Relaxed surfaces of Fe5Ni7 (C2/m)

Miller indices refer to the conventional cell with roughly a = 8.7 Å, b = 5.0 Å, c = 6.1 Å, beta = 90.0°. A slab's termination, or an adsorbate's site, needn't be the most stable one. Unless it was free, the lattice is the bulk crystal's, which may come from another functional.

A (001) slab (10 Fe and 14 Ni atoms, net moment 36.9 μB), relaxed in RPBE:
24
Lattice="5.0726 0 0 2.5363 4.4084 0 0 0 24.5786" pbc="T T F"
Fe 2.536 1.437 7.111
Ni 5.073 1.452 7.117
Ni 3.796 3.659 7.145
Ni 6.349 3.659 7.145
Ni 2.536 0.013 9.176
Fe 5.073 0.002 9.154
Fe 1.271 2.204 9.162
Fe 3.802 2.204 9.162
Ni 1.264 0.742 11.241
Ni 3.809 0.742 11.241
Ni 2.536 2.965 11.266
Fe 5.073 2.961 11.271
Fe 2.536 1.458 13.308
Ni 5.073 1.454 13.313
Ni 3.8 3.677 13.338
Ni 6.345 3.677 13.338
Fe 5.073 0.008 15.425
Fe 3.807 2.215 15.416
Fe 6.338 2.215 15.416
Ni 5.073 4.406 15.403
Ni 1.26 0.759 17.433
Ni 3.813 0.759 17.433
Ni 2.536 2.967 17.461
Fe 5.073 2.981 17.468

A (001) slab with O added as an adsorbate (30 Fe, 42 Ni and 1 O atoms, net moment 110.5 μB), relaxed in RPBE with the first 36 atoms held:
73
Lattice="7.6089 4.4084 0 -7.6089 4.4084 0 0 0 24.5786" pbc="T T F"
Ni 0 1.452 5.867
Ni -3.796 3.659 5.895
Ni -1.277 3.659 5.895
Ni 1.277 3.659 5.895
Ni 3.796 3.659 5.895
Fe -5.073 5.846 5.861
Fe 0 5.846 5.861
Fe 5.073 5.846 5.861
Ni -2.536 5.86 5.867
Ni 2.536 5.86 5.867
Ni -1.26 8.068 5.895
Ni 1.26 8.068 5.895
Fe 0 0.002 7.904
Fe -3.802 2.204 7.912
Fe -1.271 2.204 7.912
Fe 1.271 2.204 7.912
Fe 3.802 2.204 7.912
Ni -5.073 4.421 7.926
Fe -2.536 4.411 7.904
Ni 0 4.421 7.926
Fe 2.536 4.411 7.904
Ni 5.073 4.421 7.926
Fe -1.265 6.612 7.912
Fe 1.265 6.612 7.912
Ni -1.264 0.742 9.991
Ni 1.264 0.742 9.991
Fe -5.073 2.961 10.021
Ni -2.536 2.965 10.016
Fe 0 2.961 10.021
Ni 2.536 2.965 10.016
Fe 5.073 2.961 10.021
Ni -3.8 5.151 9.991
Ni -1.273 5.151 9.991
Ni 1.273 5.151 9.991
Ni 3.8 5.151 9.991
Ni 0 7.373 10.016
Ni -0.001 1.454 12.052
Ni -6.341 3.681 12.084
Ni -3.797 3.679 12.089
Ni -1.276 3.679 12.089
Ni 1.268 3.681 12.084
Ni 3.8 3.673 12.09
Fe -5.07 5.868 12.057
Ni -2.536 5.863 12.072
Fe -0.002 5.868 12.057
Ni 2.537 5.862 12.052
Fe 5.073 5.861 12.052
Ni -1.264 8.081 12.09
Fe -3.808 2.209 14.149
Fe -1.264 2.209 14.149
Fe 1.264 2.216 14.142
Fe 1.272 6.625 14.142
Fe 0.005 0.01 14.158
Fe 3.809 2.217 14.188
Ni -5.055 4.415 14.162
Fe -2.536 4.41 14.188
Ni -0.018 4.415 14.162
Fe 2.531 4.418 14.158
Ni 5.073 4.401 14.155
Fe -1.273 6.625 14.188
Ni -1.254 0.758 16.166
Ni 1.255 0.777 16.161
Ni -2.536 2.91 16.19
Fe -5.075 2.977 16.195
Fe 0.003 2.977 16.195
Ni 2.504 2.994 16.186
Ni 1.281 5.185 16.161
Ni 3.79 5.166 16.166
Ni 0.033 7.402 16.186
Fe 5.073 3.025 16.316
Ni -3.821 5.141 16.265
Ni -1.251 5.141 16.265
O -2.536 5.946 17.412

A (001) slab with O added as an adsorbate (30 Fe, 42 Ni and 1 O atoms, net moment 110.5 μB), relaxed in RPBE with the first 36 atoms held:
73
Lattice="7.6089 4.4084 0 -7.6089 4.4084 0 0 0 24.5786" pbc="T T F"
Ni 0 1.452 5.867
Ni -3.796 3.659 5.895
Ni -1.277 3.659 5.895
Ni 1.277 3.659 5.895
Ni 3.796 3.659 5.895
Fe -5.073 5.846 5.861
Fe 0 5.846 5.861
Fe 5.073 5.846 5.861
Ni -2.536 5.86 5.867
Ni 2.536 5.86 5.867
Ni -1.26 8.068 5.895
Ni 1.26 8.068 5.895
Fe 0 0.002 7.904
Fe -3.802 2.204 7.912
Fe -1.271 2.204 7.912
Fe 1.271 2.204 7.912
Fe 3.802 2.204 7.912
Ni -5.073 4.421 7.926
Fe -2.536 4.411 7.904
Ni 0 4.421 7.926
Fe 2.536 4.411 7.904
Ni 5.073 4.421 7.926
Fe -1.265 6.612 7.912
Fe 1.265 6.612 7.912
Ni -1.264 0.742 9.991
Ni 1.264 0.742 9.991
Fe -5.073 2.961 10.021
Ni -2.536 2.965 10.016
Fe 0 2.961 10.021
Ni 2.536 2.965 10.016
Fe 5.073 2.961 10.021
Ni -3.8 5.151 9.991
Ni -1.273 5.151 9.991
Ni 1.273 5.151 9.991
Ni 3.8 5.151 9.991
Ni 0 7.373 10.016
Ni 0 1.455 12.061
Ni -6.346 3.678 12.091
Ni -3.8 3.678 12.091
Ni -1.274 3.681 12.082
Ni 1.273 3.674 12.084
Ni 3.799 3.674 12.084
Ni 6.347 3.681 12.082
Fe -5.073 5.865 12.071
Ni -2.537 5.863 12.061
Fe 0.003 5.869 12.052
Ni 2.536 5.862 12.061
Fe 5.069 5.869 12.052
Fe -1.27 2.218 14.145
Ni 0.001 4.408 14.134
Ni 5.071 4.408 14.134
Fe -1.266 6.626 14.145
Fe 0.005 0.021 14.174
Fe -3.811 2.222 14.168
Fe 1.264 2.21 14.177
Fe 3.809 2.21 14.177
Ni -5.073 4.407 14.155
Fe -2.542 4.429 14.174
Fe 2.536 4.417 14.161
Fe 1.275 6.63 14.168
Ni -1.271 0.761 16.157
Ni -2.505 2.949 16.181
Fe -0.005 2.985 16.196
Ni 2.536 3.026 16.196
Fe 5.078 2.985 16.196
Ni -1.265 5.169 16.157
Ni 1.277 5.175 16.165
Ni 3.795 5.175 16.165
Ni -0.031 7.357 16.181
Ni 1.21 0.802 16.28
Ni -3.746 5.21 16.28
Fe 2.536 7.326 16.353
O -5.073 4.436 17.394
